Relaxed structures: Pm-3m ThRh3(110) on Pm-3m CsBr(110)

1 cell of ThRh3(110) on 1 of CsBr(110), with [001] along [001]; the film is strained by +4.3% and +4.3% in the plane and −3.1% along its normal. The learned potential PET-MAD placed the film on the substrate, for up to three pairs of terminations. DFT then relaxed up to 6 Å on each side of the interface, with the rest of the substrate held and the rest of the film rigid, and the same atoms of each slab alone.

The interface (6 Br, 6 Cs, 12 Rh and 4 Th atoms), relaxed in r2SCAN+rVV10:
28
Lattice="4.2709 0 0 0 6.04 0 0 0 40.96" pbc="T T F"
Cs 0 3.019 6.798
Br 2.135 6.035 6.785
Cs 0.011 0.009 9.808
Br 2.127 3.018 9.802
Br 2.135 0 12.838
Cs 0 3.02 12.838
Cs 0 0 15.858
Br 2.135 3.02 15.858
Cs 0.004 3.01 18.826
Br 2.141 6.029 18.882
Br 2.147 2.998 21.784
Cs 0.017 6.018 21.996
Th 2.182 2.989 24.875
Rh 2.186 6.008 24.97
Rh 0.051 1.524 26.073
Rh 0.051 4.451 26.074
Rh 2.188 2.988 27.595
Th 2.187 6.008 27.59
Rh 0.053 1.532 28.934
Rh 0.053 4.443 28.936
Th 2.188 2.986 30.377
Rh 2.186 6.009 30.367
Rh 0.05 1.329 31.677
Rh 0.049 4.648 31.678
Rh 2.197 2.998 33.143
Th 2.192 6.007 33.416
Rh 0.061 1.624 34.219
Rh 0.062 4.317 34.215

The strained slab of Pm-3m ThRh3(110) alone (12 Rh and 4 Th atoms), relaxed in r2SCAN+rVV10:
16
Lattice="4.2709 0 0 0 6.04 0 0 0 22.4" pbc="T T F"
Th 2.194 2.987 6.532
Rh 2.193 5.999 6.587
Rh 0.058 1.523 7.714
Rh 0.058 4.442 7.716
Rh 2.194 2.986 9.203
Th 2.194 6.006 9.211
Rh 0.06 1.536 10.568
Rh 0.06 4.437 10.569
Th 2.196 2.985 12.005
Rh 2.194 6.008 11.995
Rh 0.058 1.328 13.305
Rh 0.057 4.647 13.306
Rh 2.205 2.997 14.771
Th 2.2 6.006 15.044
Rh 0.069 1.623 15.847
Rh 0.07 4.316 15.842

The interface (6 Br, 6 Cs, 12 Rh and 4 Th atoms), relaxed in r2SCAN+rVV10:
28
Lattice="4.2709 0 0 0 6.04 0 0 0 40.32" pbc="T T F"
Cs 0 3.019 6.69
Br 2.135 6.035 6.677
Cs 0.011 0.009 9.7
Br 2.127 3.018 9.694
Br 2.135 0 12.73
Cs 0 3.02 12.73
Cs 0 0 15.75
Br 2.135 3.02 15.75
Br 2.149 0.002 18.74
Cs 0.009 3.023 18.812
Cs 0.035 0.007 21.748
Br 2.149 3.027 22.086
Rh 2.205 1.394 24.151
Rh 2.205 4.664 24.151
Rh 0.064 0.01 25.309
Th 0.074 3.029 25.32
Rh 2.211 1.569 26.792
Rh 2.211 4.486 26.792
Th 0.076 0.008 28.119
Rh 0.077 3.028 28.163
Rh 2.212 1.513 29.54
Rh 2.212 4.545 29.541
Rh 0.075 0.014 30.933
Th 0.072 3.033 30.935
Rh 2.211 1.462 32.438
Rh 2.211 4.593 32.441
Rh 0.078 3.027 33.537
Th 0.079 0.016 33.611

The strained slab of Pm-3m ThRh3(110) alone (12 Rh and 4 Th atoms), relaxed in r2SCAN+rVV10:
16
Lattice="4.2709 0 0 0 6.04 0 0 0 22.4" pbc="T T F"
Rh 1.64 1.332 6.579
Rh 1.639 4.737 6.586
Rh 3.757 0.009 7.369
Th 4.08 3.028 7.417
Rh 2.272 1.654 9.071
Rh 2.272 4.402 9.072
Th 0.123 0.008 10.274
Rh 0.123 3.028 10.373
Rh 2.223 1.513 11.757
Rh 2.223 4.545 11.758
Rh 0.086 0.014 13.149
Th 0.083 3.033 13.152
Rh 2.222 1.462 14.655
Rh 2.222 4.593 14.658
Th 0.09 0.016 15.827
Rh 0.089 3.027 15.754

The interface (6 Br, 6 Cs, 12 Rh and 4 Th atoms), relaxed in r2SCAN+rVV10:
28
Lattice="4.2709 0 0 0 6.04 0 0 0 40.96" pbc="T T F"
Cs 0 3.019 6.687
Br 2.135 6.035 6.674
Cs 0.011 0.009 9.697
Br 2.127 3.018 9.691
Br 2.135 0 12.727
Cs 0 3.02 12.727
Cs 0 0 15.747
Br 2.135 3.02 15.747
Br 2.145 6.016 18.713
Cs 0.022 2.992 18.799
Cs 0.016 5.965 21.702
Br 2.244 2.955 21.926
Rh 1.647 4.33 24.075
Th 3.58 2.155 25.093
Rh 3.778 5.165 25.084
Rh 1.535 0.607 26.324
Rh 1.466 3.474 26.523
Rh 3.632 2.102 27.831
Th 3.616 5.157 27.855
Rh 1.492 0.64 29.256
Rh 1.492 3.641 29.252
Th 3.629 2.154 30.579
Rh 3.626 5.135 30.66
Rh 1.493 0.438 31.972
Rh 1.494 3.63 32.171
Rh 3.632 2.153 33.317
Th 3.635 5.162 33.442
Rh 1.496 1.425 34.317

The strained slab of Pm-3m ThRh3(110) alone (12 Rh and 4 Th atoms), relaxed in r2SCAN+rVV10:
16
Lattice="4.2709 0 0 0 6.04 0 0 0 23.04" pbc="T T F"
Rh 1.514 4.867 6.632
Th 3.702 2.731 6.882
Rh 3.657 0.127 7.135
Rh 1.534 0.739 8.53
Rh 1.553 3.353 8.639
Rh 3.678 2.005 9.806
Th 3.682 5.077 9.89
Rh 1.543 0.544 11.298
Rh 1.543 3.546 11.294
Th 3.68 2.058 12.621
Rh 3.677 5.038 12.702
Rh 1.544 0.342 14.014
Rh 1.545 3.534 14.213
Rh 3.683 2.057 15.359
Th 3.686 5.066 15.484
Rh 1.547 1.329 16.359
